Relaxed structures: In0.1875Al0.625Ga0.1875P/GaAs0.3125P0.6875 on GaAs(001)

Each layer is strained to the substrate's lattice, and an alloy is one quasirandom cell.

A superlattice of the two layers (Al15As9Ga28In5P39), relaxed in r2SCAN:
96
Lattice="7.9917 0 0 0 7.9917 0 0 0 32.3439" pbc="T T T"
Al 3.999 0.045 0.724
Al 4.008 3.952 0.7
In 0.004 0.002 0.754
In 7.982 3.992 0.774
P 2.127 3.986 2.134
P 2.107 0.009 2.169
P 5.892 0.01 2.167
P 5.867 3.986 2.152
Al 2.054 5.975 3.44
Al 2.049 2.016 3.462
Al 5.946 2.012 3.47
Ga 5.932 5.981 3.455
P 0.002 2.094 4.691
P 0 5.901 4.676
P 3.996 1.997 4.835
P 3.989 5.995 4.832
Al 3.995 3.998 6.129
Ga 7.989 4.001 6.108
In 0.002 7.988 6.122
Al 3.995 7.99 6.136
P 2.008 3.999 7.446
P 5.981 3.996 7.444
P 2.107 -0.001 7.537
P 5.887 0.001 7.531
Al 2.044 2.018 8.791
Al 5.948 2.017 8.795
Al 2.04 5.976 8.79
Ga 5.943 5.976 8.79
P 0.002 1.999 9.982
P 7.99 5.994 9.987
P 3.996 2.018 10.192
P 3.989 5.975 10.191
In 7.989 0 11.507
In 0.003 3.997 11.507
Al 3.993 3.999 11.538
Al 3.995 7.989 11.512
P 2.089 3.998 12.948
P 5.903 3.996 12.928
P 2.095 7.99 12.937
P 5.895 7.991 12.932
Al 2.029 1.996 14.236
Al 5.961 2.005 14.225
Al 2.022 5.996 14.24
Ga 5.96 5.986 14.232
P 7.984 2.006 15.494
P 7.981 5.988 15.518
P 4.001 2.006 15.563
P 3.998 5.987 15.57
Ga 4.036 0.001 16.845
Ga 7.947 0.012 16.815
Ga 3.999 3.995 16.88
Ga 7.985 3.986 16.853
As 1.993 0.006 18.188
P 5.994 0.009 18.17
P 1.997 3.986 18.184
P 5.993 3.987 18.185
Ga 5.955 1.991 19.507
Ga 1.995 5.944 19.52
Ga 5.995 6 19.467
Ga 2.039 2.044 19.556
P 4.012 1.996 20.889
As 7.978 1.997 20.892
As 4.012 5.994 20.89
As 7.975 5.993 20.894
Ga 4.05 3.95 22.24
Ga 4 0.043 22.267
Ga 7.99 0.002 22.298
Ga 7.937 3.993 22.278
P 2.001 0.007 23.599
P 5.992 0.007 23.599
As 2.002 3.99 23.601
P 5.989 3.987 23.605
Ga 6 2 24.916
Ga 2 6.04 24.95
Ga 5.993 5.99 24.904
Ga 1.993 1.953 24.958
P 4.011 1.996 26.222
P 4.012 5.995 26.222
P 7.978 1.996 26.255
P 7.977 5.995 26.253
Ga 4.051 -0.001 27.507
Ga 4.001 3.995 27.528
Ga 7.938 0.005 27.563
Ga 7.99 3.989 27.583
As 2.03 0.005 28.873
P 5.963 0.006 28.889
P 2.034 3.987 28.871
P 5.962 3.989 28.873
Ga 2.085 2.04 30.243
Ga 5.916 2.001 30.21
Ga 2.046 5.947 30.209
Ga 5.949 5.99 30.177
As 7.988 2.007 31.493
As 7.986 5.983 31.497
P 4.01 1.999 31.667
As 4.007 5.993 31.677
